Relaxed structures from a DFT study of these cases:
- a Si dangling bond (backed by two Ge and one Si) with N in place of the Si near the interface of HfO2/SiO2 on Si0.75Ge0.25(001) strained to Si
- a Si dangling bond (backed by two Ge and one Si) near the interface of HfO2/SiO2 on Si0.75Ge0.25(001) strained to Si

They can include metastable forms and reference structures, such as a clean host or a free molecule. Learned potentials proposed many of the starting structures, and made any amorphous part.

A periodic cell (Ge22H3Hf33NO130Si99, charge -2), relaxed in r2SCAN:
288
Lattice="10.8885 0 0 0 10.8885 0 1.0626 -0.3853 38.1647" pbc="T T T"
O 2.753 2.789 0.113
O 8.342 8.042 0.151
Si 9.455 9.24 0.243
Si 1.487 1.777 0.342
Si 3.994 3.857 0.272
Si 1.979 7.052 0.307
Si 4.057 9.36 0.307
Si 7.261 6.85 0.405
Si 7.704 2.033 0.632
N 8.918 3.312 0.843
Ge 2.768 0.055 1.545
Si 0.219 8.094 1.521
Si 8.48 0.059 1.63
Si 5.675 2.776 1.609
Ge 10.64 2.755 1.635
Ge 8.341 5.063 1.603
Ge 5.598 8.085 1.619
Si 2.998 5.488 1.669
Si 4.275 1.356 2.91
Ge 1.406 4.144 2.912
Si 9.75 6.653 2.879
Ge 6.983 9.586 2.937
Si 1.488 9.493 2.979
Si 4.295 6.776 3.12
Si 9.726 1.243 3.201
Si 6.865 4.072 3.163
Ge 2.855 2.707 4.292
Ge 8.368 8.083 4.275
Si 5.574 0.009 4.351
Si 8.292 2.669 4.428
Si 0.15 5.462 4.416
Si 2.88 8.176 4.372
Si 5.613 5.461 4.525
Si 0.238 10.815 4.476
Si 6.93 1.323 5.75
Si 1.523 6.81 5.733
Si 9.702 9.461 5.736
Si 1.561 1.341 5.799
Si 4.2 4.07 5.751
Si 9.688 4.06 5.776
Si 7.011 6.811 5.818
Si 4.253 9.527 5.767
Ge 8.323 -0.047 7.111
Ge 5.558 2.684 7.12
Si 11.065 2.7 7.146
Ge 2.864 5.446 7.142
Ge 11.028 8.107 7.147
Si 2.932 0.021 7.161
Si 8.368 5.448 7.159
Si 5.628 8.17 7.156
Si 9.704 1.328 8.498
Si 1.504 4.076 8.539
Ge 6.955 4.088 8.517
Si 4.285 6.783 8.522
Ge 1.53 9.533 8.521
Si 4.261 1.341 8.583
Si 9.691 6.762 8.59
Si 6.977 9.507 8.556
Si 5.664 0.003 9.927
Si 11.004 -0.028 9.886
Ge 8.326 2.665 9.926
Si 2.915 2.768 9.893
Si 5.597 5.441 9.923
Si 11.066 5.42 9.944
Ge 2.934 8.142 9.936
Si 8.334 8.152 9.935
Si 1.518 1.363 11.118
Si 4.283 4.091 11.349
Si 9.672 4.082 11.276
Si 1.535 6.777 11.322
Si 6.952 6.795 11.274
Si 4.345 9.531 11.277
Si 9.671 9.52 11.343
Si 6.977 1.312 11.394
Ge 2.926 0.075 12.494
Ge 11.026 2.627 12.534
Si 5.635 2.704 12.748
Ge 8.303 5.441 12.678
Si 2.954 5.508 12.695
Ge 5.652 8.16 12.736
Si 11.071 8.157 12.669
Si 8.312 -0.05 12.789
Ge 1.54 4.04 13.873
Si 1.617 9.57 13.875
Si 4.261 1.302 14.057
Si 9.746 1.287 14.063
Si 9.719 6.817 14.059
Si 6.957 4.073 14.155
Si 4.214 6.882 14.185
Ge 7.013 9.491 14.337
Si 2.625 2.477 15.221
Si 10.893 5.182 15.212
Si 0.528 0.156 15.301
Si 8.69 2.942 15.311
Si 3.241 8.749 15.344
Si 5.825 5.734 15.441
Si 5.034 10.393 15.38
Si 8.241 7.805 15.615
O 1.55 1.357 15.748
O 9.793 4.077 15.8
O 7.051 6.722 15.893
H 0.768 5.794 16.322
O 3.063 3.273 16.575
O 8.163 2.176 16.664
O 11.177 10.238 16.723
H 5.273 -0.061 16.789
O 2.469 8.643 16.831
O 5.112 5.387 16.875
O 8.893 8.04 17.12
Si 1.27 9.353 17.685
Si 2.599 3.351 18.118
O 6.483 3.541 18.072
Si 7.864 2.699 18.161
O 1.075 3.949 18.242
O 10.039 5.886 18.175
Si 5.315 4.639 18.28
Si 9.786 7.477 18.358
O 11.216 8.233 18.383
O 2.692 1.876 18.75
O 9.235 3.441 18.659
O 3.83 4.193 18.795
Si 10.51 4.464 18.814
O 1.951 10.245 18.859
O 7.456 1.483 19.123
O 5.94 5.567 19.458
Si 2.075 0.739 19.701
O 9.01 7.723 19.794
O 0.578 1.273 20.07
O 6.678 10.058 20.144
Si 7.545 0.532 20.412
O 10.734 4.709 20.388
O 9.142 0.245 20.591
Si 6.395 5.181 20.968
O 2.936 0.565 21.053
Si 10.393 1.025 21.226
O 7.84 4.522 21.235
Si 9.21 7.98 21.386
Hf 6.008 8.791 21.479
O 5.296 4.15 21.607
O 6.397 6.651 21.675
O 10.386 8.938 21.743
O 7.101 1.2 21.806
O 3.265 5.747 21.846
Hf 9.725 4.455 21.999
O 4.151 8.222 22.02
O 10.033 2.41 22.067
O 9.334 6.571 22.242
O 7.874 8.562 22.216
O 2.864 3.137 22.339
O 1.558 7.684 22.325
Si 3.905 4.356 22.372
O 11.029 0.268 22.512
Si 3.026 7.182 22.538
O 5.424 10.259 22.739
Hf 3.167 1.035 22.972
O 11.298 4.807 23.313
Hf 0.702 9.229 23.291
O 2.592 9.948 23.449
Hf 7.593 6.638 23.5
Hf 6.611 0.843 23.701
O 4.947 1.959 23.723
O 1.586 1.809 23.896
O 3.858 4.587 24.031
O 6.476 5.012 23.99
Hf 10.44 1.536 24.134
O 8.865 4.868 24.121
O 8.42 1.991 24.17
O 3.363 7.21 24.211
O 5.891 7.621 24.196
Hf 1.855 3.818 24.346
Hf 4.446 9.207 24.3
O 11.469 7.831 24.829
Hf 10.44 6.032 24.902
O 8.741 7.462 24.948
O 10.65 10.599 24.91
O 6.216 10.151 25.07
O 3.719 0.345 25.199
Hf 7.5 3.608 25.183
Hf 5.05 5.933 25.156
O 11.004 3.077 25.428
O 1.39 5.487 25.63
O 6.59 1.683 25.707
Hf 4.533 2.211 25.844
O 2.707 3.024 26.086
O 5.593 4.028 26.115
Hf 2.161 7.327 26.184
O 3.724 8.774 26.2
O 6.708 6.293 26.488
O 3.769 6.037 26.678
O 8.598 9.794 26.687
O 9.801 6.013 26.777
Hf 6.785 -0.227 26.936
Hf 8.306 7.618 26.945
O 1.461 0.786 27.025
O 1.289 9.133 27.035
Hf 10.518 10.425 26.964
O 8.007 3.779 27.07
Hf 3.037 10.491 27.062
O 9.933 1.464 27.2
Hf 0.951 2.726 27.33
O 4.729 0.907 27.504
O 6.526 8.812 27.737
Hf 6.523 4.941 28.062
O 1.952 6.918 28.24
O 9.987 7.978 28.172
O 7.287 1.153 28.358
O 10.399 3.934 28.364
Hf 8.887 2.514 28.537
O 2.247 3.817 28.491
O 4.906 3.734 28.663
Hf 3.405 5.49 28.667
O 8.033 6.207 28.721
Hf 9.967 5.877 28.911
O 5.245 6.424 29.023
O 2.774 9.741 29.036
O 10.627 10.354 29.048
Hf 0.846 8.532 29.144
Hf 5.611 1.91 29.345
O 0.936 1.89 29.514
O 7.312 3.488 29.563
Hf 5.806 8.356 29.572
O 5.428 10.501 29.81
O 3.746 1.525 30.037
O 11.072 6.962 30.274
O 9.291 1.9 30.436
Hf 2.379 2.987 30.36
O 2.917 5.137 30.548
O 7.421 8.306 30.566
Hf 3.625 10.382 30.677
Hf 10.91 0.513 30.754
O 9.557 4.685 30.89
O 4.426 8.5 31.061
O 0.922 9.381 31.057
O 5.873 2.506 31.401
Hf 7.946 3.251 31.559
O 1.971 0.87 31.735
O 1.078 3.703 31.812
Si 10.602 4.529 32.105
Si 7.741 8.439 32.145
O 3.533 3.395 32.231
O 7.069 4.942 32.198
Hf 11.185 7.894 32.321
O 2.413 7.234 32.423
O 9.192 7.84 32.381
O 9.91 0.134 32.465
Hf 2.541 5.201 32.62
O 7.511 9.962 32.61
Si 4.857 2.604 32.681
O 7.83 1.724 32.799
O 11.266 5.838 32.765
O 6.51 7.604 32.909
O 3.205 9.851 32.868
O 4.273 1.117 33.025
Si 2.751 0.496 33.138
O 4.737 5.957 33.097
Hf 4.066 7.972 33.136
Si 8.457 0.29 33.161
O 9.788 3.634 33.217
Si 6.389 5.949 33.229
O 5.462 3.296 34.029
O 11.196 8.763 34.102
O 1.89 0.841 34.417
O 2.445 5.198 34.575
O 7.228 5.834 34.619
O 8.356 0.174 34.794
Si 10.009 3.513 34.888
O 3.424 7.603 34.978
O 11.507 2.93 35.273
O 8.742 2.668 35.358
O 9.717 5 35.423
O 9.245 7.517 35.381
O 3.5 2.521 35.477
Si 10.751 8.165 35.533
Si 1.953 1.976 35.588
Si 5.127 2.791 35.569
Si 8.508 6.089 35.602
Si 2.434 6.446 35.606
O 6.246 1.592 35.745
Si 7.882 1.363 35.797
O 11.818 6.993 35.847
O 5.395 3.793 36.822
O 10.792 9.197 36.806
O 1.854 1.225 37.006
O 2.816 5.855 37.067
O 7.858 5.979 37.075
O 8.356 1.067 37.293
H 5.774 9.558 37.264
O 4 7.892 37.96

A periodic cell (Ge22H3Hf33NO130Si99, charge -1, net moment 1 μB), relaxed in r2SCAN:
288
Lattice="10.8885 0 0 0 10.8885 0 1.0626 -0.3853 38.1647" pbc="T T T"
O 2.751 2.788 0.111
O 8.341 8.041 0.148
Si 9.456 9.237 0.242
Si 1.486 1.776 0.338
Si 3.994 3.853 0.27
Si 1.978 7.049 0.307
Si 4.054 9.358 0.3
Si 7.262 6.847 0.401
Si 7.705 2.03 0.633
N 8.918 3.308 0.844
Ge 2.767 0.053 1.541
Si 0.218 8.093 1.519
Si 8.482 0.054 1.629
Si 5.673 2.775 1.607
Ge 10.639 2.753 1.632
Ge 8.344 5.063 1.599
Ge 5.596 8.085 1.613
Si 2.999 5.484 1.668
Si 4.272 1.354 2.907
Ge 1.403 4.144 2.908
Si 9.748 6.655 2.878
Ge 6.979 9.585 2.932
Si 1.487 9.493 2.976
Si 4.294 6.778 3.116
Si 9.724 1.243 3.199
Si 6.865 4.074 3.158
Si 5.573 0.008 4.349
Ge 2.854 2.709 4.287
Ge 8.366 8.087 4.273
Si 8.291 2.672 4.425
Si 0.149 5.463 4.415
Si 2.879 8.177 4.369
Si 5.612 5.463 4.521
Si 0.238 10.814 4.474
Si 6.93 1.325 5.745
Si 4.197 4.071 5.745
Si 1.523 6.812 5.729
Si 9.699 9.463 5.732
Si 1.562 1.344 5.794
Si 9.687 4.06 5.771
Si 7.011 6.815 5.813
Si 4.252 9.526 5.762
Ge 8.322 -0.044 7.109
Ge 5.557 2.686 7.115
Si 11.064 2.703 7.144
Ge 2.865 5.449 7.14
Ge 11.028 8.11 7.144
Si 2.933 0.021 7.158
Si 8.369 5.449 7.157
Si 5.628 8.173 7.154
Si 9.7 1.334 8.498
Si 1.504 4.078 8.536
Ge 6.953 4.09 8.514
Si 4.282 6.789 8.521
Ge 1.529 9.536 8.517
Si 4.259 1.345 8.58
Si 9.689 6.767 8.586
Si 6.976 9.51 8.554
Si 5.663 0.007 9.927
Si 11.002 -0.025 9.888
Ge 8.323 2.671 9.925
Si 2.913 2.77 9.891
Si 5.596 5.443 9.924
Si 11.064 5.423 9.942
Ge 2.93 8.149 9.935
Si 8.331 8.157 9.933
Si 1.517 1.368 11.119
Si 4.279 4.092 11.347
Si 9.668 4.085 11.274
Si 1.533 6.783 11.319
Si 6.951 6.8 11.274
Si 4.34 9.536 11.275
Si 9.667 9.522 11.342
Si 6.975 1.32 11.391
Ge 2.925 0.081 12.497
Ge 11.025 2.634 12.536
Ge 8.302 5.449 12.682
Si 2.95 5.512 12.696
Ge 5.651 8.166 12.737
Si 11.069 8.161 12.671
Si 8.31 -0.045 12.79
Si 5.633 2.71 12.751
Ge 1.536 4.047 13.877
Si 1.615 9.574 13.877
Si 4.258 1.308 14.062
Si 9.742 1.295 14.065
Si 9.716 6.825 14.065
Si 6.956 4.079 14.157
Si 4.211 6.886 14.184
Ge 7.009 9.499 14.339
Si 2.62 2.483 15.225
Si 10.891 5.19 15.22
Si 0.524 0.162 15.302
Si 8.688 2.95 15.316
Si 3.236 8.751 15.347
Si 5.822 5.74 15.444
Si 5.029 10.398 15.388
Si 8.234 7.813 15.62
O 1.548 1.361 15.753
O 9.791 4.084 15.805
O 7.046 6.729 15.896
H 0.767 5.801 16.329
O 3.061 3.282 16.576
O 8.161 2.183 16.669
O 11.171 10.239 16.721
H 5.263 -0.056 16.798
O 2.462 8.642 16.832
O 5.107 5.392 16.876
O 8.885 8.051 17.124
Si 1.263 9.354 17.682
Si 2.596 3.362 18.118
O 6.48 3.548 18.078
Si 7.862 2.708 18.165
O 1.072 3.96 18.241
O 10.027 5.895 18.178
Si 5.311 4.646 18.282
Si 9.778 7.486 18.36
O 11.209 8.239 18.387
O 9.233 3.449 18.666
O 2.684 1.886 18.751
O 3.826 4.201 18.799
Si 10.507 4.474 18.811
O 1.945 10.25 18.853
O 7.458 1.492 19.13
O 5.937 5.578 19.457
Si 2.062 0.745 19.689
O 9.004 7.736 19.799
O 0.564 1.275 20.062
O 6.669 10.073 20.156
Si 7.534 0.549 20.422
O 10.736 4.718 20.387
O 9.127 0.255 20.623
O 2.923 0.566 21.044
Si 6.393 5.19 20.964
Si 10.392 1.033 21.229
O 7.839 4.536 21.239
Si 9.206 7.991 21.389
Hf 6.008 8.798 21.482
O 5.295 4.158 21.605
O 6.392 6.661 21.675
O 7.074 1.221 21.811
O 3.262 5.76 21.833
O 10.377 8.952 21.755
Hf 9.726 4.465 21.992
O 4.154 8.234 22.048
O 10.037 2.418 22.074
O 9.333 6.58 22.245
O 7.867 8.571 22.223
O 2.862 3.144 22.334
O 1.557 7.696 22.325
Si 3.9 4.367 22.36
O 11.047 0.281 22.511
Si 3.023 7.187 22.54
O 5.404 10.278 22.746
Hf 3.155 1.034 22.95
O 11.301 4.817 23.313
Hf 0.7 9.236 23.295
Hf 7.594 6.639 23.498
O 2.593 9.956 23.459
Hf 6.589 0.854 23.701
O 4.912 1.959 23.747
O 1.599 1.816 23.899
O 3.851 4.603 24.017
O 6.481 5.011 23.986
Hf 10.445 1.542 24.132
O 8.87 4.869 24.121
O 8.419 1.985 24.174
O 3.358 7.211 24.215
O 5.891 7.62 24.205
Hf 1.855 3.831 24.34
Hf 4.448 9.199 24.296
O 11.471 7.833 24.832
Hf 10.44 6.036 24.902
O 10.648 10.604 24.906
O 8.74 7.459 24.951
O 6.229 10.154 25.062
O 3.726 0.339 25.223
Hf 7.512 3.612 25.183
Hf 5.053 5.926 25.152
O 11.013 3.078 25.426
O 1.391 5.485 25.633
O 6.592 1.679 25.709
Hf 4.552 2.201 25.882
O 2.729 3.015 26.064
O 5.597 4.015 26.097
Hf 2.168 7.323 26.18
O 3.728 8.777 26.198
O 6.714 6.278 26.491
O 3.773 6.03 26.674
O 8.611 9.782 26.686
O 9.799 6.005 26.776
Hf 6.824 -0.234 26.928
Hf 8.311 7.599 26.949
O 1.47 0.782 27.015
O 1.297 9.128 27.036
Hf 10.532 10.425 26.963
O 8.009 3.769 27.074
Hf 3.033 10.479 27.074
O 9.938 1.46 27.199
Hf 0.958 2.722 27.33
O 4.711 0.895 27.513
O 6.511 8.825 27.73
Hf 6.53 4.931 28.069
O 1.966 6.916 28.238
O 9.99 7.963 28.177
O 7.286 1.146 28.353
O 10.407 3.927 28.36
Hf 8.897 2.507 28.546
O 2.263 3.804 28.48
O 4.927 3.688 28.63
Hf 3.404 5.486 28.663
O 8.036 6.201 28.723
Hf 9.971 5.868 28.921
O 5.249 6.407 29.022
O 2.785 9.736 29.039
O 10.633 10.347 29.043
Hf 0.848 8.524 29.149
Hf 5.625 1.896 29.377
O 0.941 1.882 29.506
O 7.322 3.479 29.572
Hf 5.805 8.349 29.576
O 5.435 10.5 29.823
O 3.753 1.52 30.047
O 11.086 6.949 30.271
O 9.299 1.891 30.438
Hf 2.381 2.979 30.362
O 2.928 5.119 30.542
O 7.423 8.3 30.559
Hf 3.63 10.377 30.688
Hf 10.916 0.503 30.758
O 9.566 4.682 30.884
O 4.429 8.491 31.058
O 0.923 9.373 31.055
O 5.878 2.499 31.409
Hf 7.958 3.247 31.573
O 1.972 0.863 31.735
O 1.081 3.697 31.809
Si 10.607 4.526 32.102
Si 7.746 8.429 32.141
O 3.534 3.386 32.233
O 7.07 4.934 32.196
Hf 11.19 7.888 32.328
O 2.419 7.226 32.42
O 9.197 7.828 32.369
O 9.915 0.124 32.463
Hf 2.548 5.194 32.625
O 7.518 9.952 32.607
Si 4.857 2.596 32.689
O 7.835 1.711 32.797
O 11.271 5.832 32.766
O 6.512 7.595 32.902
O 3.204 9.842 32.865
O 4.274 1.106 33.022
Si 2.751 0.487 33.141
O 4.738 5.949 33.095
Hf 4.069 7.964 33.142
Si 8.462 0.278 33.163
O 9.783 3.63 33.207
Si 6.391 5.941 33.228
O 5.465 3.289 34.031
O 11.197 8.759 34.102
O 1.889 0.832 34.418
O 2.446 5.191 34.576
O 7.228 5.83 34.617
O 8.357 0.165 34.795
Si 10.008 3.507 34.882
O 3.425 7.594 34.978
O 8.742 2.659 35.347
O 11.507 2.925 35.261
O 9.717 4.995 35.414
O 9.245 7.512 35.377
O 3.501 2.513 35.472
Si 10.751 8.16 35.534
Si 1.952 1.972 35.585
Si 5.128 2.783 35.572
Si 8.509 6.085 35.6
Si 2.434 6.438 35.609
O 6.247 1.584 35.746
Si 7.884 1.356 35.797
O 11.818 6.987 35.844
O 5.396 3.788 36.821
O 10.794 9.193 36.804
O 1.849 1.226 37.005
O 2.815 5.848 37.069
O 7.86 5.974 37.072
O 8.362 1.067 37.292
H 5.769 9.559 37.258
O 3.997 7.889 37.957

A periodic cell (Ge22H3Hf33NO130Si99), relaxed in r2SCAN:
288
Lattice="10.8885 0 0 0 10.8885 0 1.0626 -0.3853 38.1647" pbc="T T T"
O 2.74 2.787 0.141
O 8.349 8.026 0.174
Si 9.461 9.228 0.231
Si 1.476 1.771 0.317
Si 3.986 3.854 0.264
Si 1.979 7.043 0.288
Si 4.057 9.352 0.281
Si 7.261 6.836 0.373
Si 7.721 2.051 0.652
N 8.935 3.332 0.91
Ge 2.771 0.044 1.534
Si 0.225 8.09 1.509
Si 8.49 0.047 1.621
Si 5.666 2.779 1.606
Ge 8.329 5.058 1.642
Ge 5.596 8.079 1.607
Ge 10.643 2.74 1.669
Si 3 5.487 1.661
Si 4.274 1.342 2.902
Ge 1.402 4.163 2.913
Si 9.774 6.65 2.884
Ge 6.972 9.585 2.923
Si 1.492 9.485 2.972
Si 4.29 6.777 3.114
Si 9.71 1.226 3.216
Si 6.846 4.057 3.182
Ge 2.848 2.696 4.277
Ge 8.355 8.08 4.261
Si 5.569 -0.001 4.352
Si 8.287 2.665 4.445
Si 0.151 5.461 4.436
Si 2.878 8.173 4.372
Si 5.596 5.464 4.529
Si 0.24 10.797 4.475
Si 4.181 4.062 5.74
Si 1.528 6.812 5.741
Si 9.695 9.444 5.724
Si 1.56 1.336 5.79
Si 6.923 1.313 5.753
Si 9.685 4.053 5.779
Si 7.006 6.812 5.812
Si 4.25 9.519 5.765
Ge 8.318 -0.063 7.108
Ge 5.543 2.677 7.115
Si 11.062 2.695 7.147
Ge 2.864 5.44 7.148
Si 2.934 0.015 7.159
Si 8.366 5.442 7.16
Ge 11.025 8.105 7.151
Si 5.625 8.169 7.16
Si 9.698 1.321 8.498
Si 1.502 4.069 8.541
Ge 6.943 4.085 8.511
Si 4.279 6.783 8.526
Ge 1.525 9.533 8.52
Si 4.252 1.34 8.586
Si 9.683 6.763 8.591
Si 6.973 9.501 8.561
Si 5.657 0 9.928
Si 10.999 -0.033 9.896
Ge 8.315 2.662 9.916
Si 2.908 2.763 9.898
Si 5.592 5.435 9.931
Si 11.058 5.415 9.942
Ge 2.924 8.143 9.934
Si 8.325 8.149 9.94
Si 1.513 1.361 11.124
Si 9.659 4.075 11.267
Si 1.527 6.777 11.315
Si 6.947 6.793 11.28
Si 4.334 9.529 11.275
Si 9.662 9.513 11.344
Si 6.969 1.316 11.387
Si 4.273 4.085 11.35
Ge 2.921 0.074 12.5
Ge 11.017 2.627 12.536
Ge 8.297 5.439 12.685
Si 2.944 5.508 12.697
Ge 5.646 8.159 12.739
Si 11.065 8.153 12.673
Si 8.306 -0.051 12.79
Si 5.629 2.705 12.754
Ge 1.528 4.043 13.873
Si 1.612 9.567 13.876
Si 4.254 1.302 14.065
Si 9.736 1.29 14.065
Si 9.711 6.818 14.065
Si 6.95 4.071 14.162
Si 4.203 6.882 14.185
Ge 7.004 9.494 14.339
Si 2.614 2.481 15.225
Si 10.888 5.185 15.223
Si 0.518 0.154 15.301
Si 8.682 2.941 15.322
Si 5.812 5.734 15.448
Si 3.23 8.746 15.352
Si 5.025 10.391 15.391
Si 8.23 7.807 15.621
O 1.542 1.355 15.738
O 9.786 4.078 15.795
O 7.04 6.724 15.881
H 0.77 5.798 16.325
O 3.05 3.286 16.567
O 8.159 2.171 16.667
O 11.167 10.232 16.714
H 5.264 -0.063 16.798
O 2.455 8.638 16.829
O 5.094 5.397 16.874
O 8.881 8.048 17.116
Si 1.257 9.351 17.686
O 6.475 3.551 18.046
Si 2.587 3.361 18.116
Si 7.853 2.707 18.163
O 1.063 3.959 18.23
O 10.022 5.892 18.163
Si 5.306 4.643 18.28
Si 9.772 7.481 18.36
O 11.203 8.234 18.38
O 2.677 1.88 18.733
O 9.225 3.45 18.654
O 3.821 4.196 18.791
Si 10.5 4.474 18.809
O 1.941 10.25 18.847
O 7.438 1.499 19.129
O 5.938 5.57 19.451
Si 2.058 0.746 19.686
O 8.996 7.732 19.792
O 0.561 1.277 20.055
O 6.664 10.074 20.149
Si 7.528 0.549 20.419
O 10.73 4.722 20.38
O 9.124 0.26 20.604
O 2.923 0.569 21.036
Si 6.392 5.191 20.963
Si 10.386 1.035 21.221
O 7.839 4.535 21.232
Si 9.203 7.993 21.385
Hf 6.004 8.802 21.481
O 5.294 4.158 21.6
O 6.391 6.663 21.668
O 10.378 8.952 21.739
O 7.076 1.219 21.81
O 3.263 5.761 21.828
Hf 9.722 4.466 21.991
O 4.152 8.236 22.044
O 10.032 2.42 22.065
O 9.33 6.582 22.239
O 7.866 8.574 22.218
O 2.862 3.145 22.329
O 1.555 7.696 22.319
Si 3.9 4.368 22.356
O 11.038 0.281 22.503
Si 3.021 7.188 22.536
O 5.399 10.283 22.743
Hf 3.154 1.036 22.946
O 11.3 4.819 23.306
Hf 0.697 9.237 23.286
Hf 7.592 6.642 23.494
O 2.589 9.959 23.452
Hf 6.587 0.856 23.7
O 4.91 1.961 23.744
O 1.597 1.817 23.891
O 3.85 4.604 24.014
O 6.48 5.014 23.983
Hf 10.442 1.544 24.125
O 8.869 4.871 24.114
O 8.417 1.989 24.171
O 3.356 7.212 24.211
O 5.889 7.622 24.199
Hf 1.853 3.833 24.332
Hf 4.445 9.2 24.291
O 11.47 7.836 24.826
Hf 10.439 6.039 24.896
O 8.74 7.461 24.945
O 10.647 10.607 24.9
Hf 5.051 5.929 25.147
O 6.226 10.155 25.059
O 3.722 0.342 25.218
Hf 7.512 3.615 25.18
O 11.011 3.08 25.42
O 1.39 5.487 25.628
O 6.591 1.681 25.707
Hf 4.551 2.206 25.877
O 2.727 3.017 26.058
O 5.596 4.018 26.096
Hf 2.165 7.325 26.174
O 3.726 8.779 26.194
O 6.713 6.281 26.487
O 3.772 6.033 26.671
O 8.611 9.784 26.68
O 9.795 6.006 26.77
Hf 6.825 -0.234 26.923
Hf 8.31 7.602 26.941
O 1.468 0.785 27.014
O 1.295 9.132 27.031
Hf 10.531 10.429 26.955
O 8.008 3.771 27.072
Hf 3.032 10.483 27.066
O 9.938 1.464 27.194
Hf 0.956 2.727 27.319
O 4.707 0.901 27.511
O 6.515 8.825 27.728
Hf 6.528 4.935 28.065
O 1.958 6.916 28.234
O 9.99 7.964 28.171
O 7.285 1.147 28.35
O 10.407 3.929 28.357
Hf 8.896 2.511 28.538
O 2.263 3.807 28.477
O 4.925 3.69 28.629
Hf 3.402 5.491 28.656
O 8.034 6.204 28.722
Hf 9.97 5.872 28.911
O 5.248 6.41 29.021
O 2.782 9.734 29.032
O 10.632 10.35 29.039
Hf 0.847 8.528 29.139
Hf 5.624 1.898 29.368
O 0.943 1.883 29.507
O 7.319 3.477 29.569
Hf 5.815 8.351 29.573
O 5.432 10.494 29.815
O 3.757 1.517 30.051
O 11.081 6.956 30.271
O 9.295 1.891 30.436
Hf 2.386 2.978 30.353
O 2.932 5.123 30.54
O 7.432 8.325 30.565
Hf 3.627 10.373 30.677
Hf 10.915 0.506 30.75
O 9.564 4.683 30.875
O 0.927 9.376 31.05
O 4.432 8.489 31.057
O 5.883 2.491 31.411
Hf 7.959 3.241 31.563
O 1.974 0.863 31.736
O 1.087 3.7 31.801
Si 10.612 4.529 32.085
Si 7.75 8.438 32.147
O 3.539 3.387 32.233
O 7.074 4.931 32.194
Hf 11.19 7.887 32.31
O 2.419 7.228 32.418
O 9.198 7.829 32.382
O 9.922 0.129 32.468
Hf 2.55 5.195 32.61
O 7.525 9.953 32.643
Si 4.86 2.594 32.685
O 7.841 1.718 32.811
O 11.273 5.832 32.758
O 6.512 7.597 32.896
O 3.21 9.842 32.867
O 4.276 1.111 33.04
Si 2.755 0.486 33.136
O 4.741 5.948 33.094
Hf 4.073 7.965 33.128
Si 8.474 0.286 33.173
O 9.794 3.631 33.195
Si 6.393 5.944 33.215
O 5.469 3.285 34.034
O 11.209 8.756 34.098
O 1.895 0.832 34.419
O 2.441 5.187 34.571
O 7.234 5.835 34.608
O 8.386 0.19 34.814
Si 10.02 3.524 34.859
O 3.43 7.593 34.978
O 8.744 2.701 35.35
O 11.512 2.934 35.257
O 9.742 5.015 35.394
O 9.248 7.525 35.39
O 3.509 2.507 35.495
Si 10.76 8.161 35.523
Si 1.953 1.981 35.569
Si 5.136 2.783 35.568
Si 8.522 6.089 35.572
Si 2.436 6.437 35.593
Si 7.907 1.389 35.797
O 6.267 1.599 35.775
O 11.826 6.995 35.864
O 5.387 3.789 36.828
O 10.791 9.193 36.806
O 1.826 1.246 37.002
O 2.817 5.84 37.061
O 7.88 5.952 37.055
O 8.41 1.132 37.301
H 5.782 9.559 37.251
O 3.999 7.887 37.953
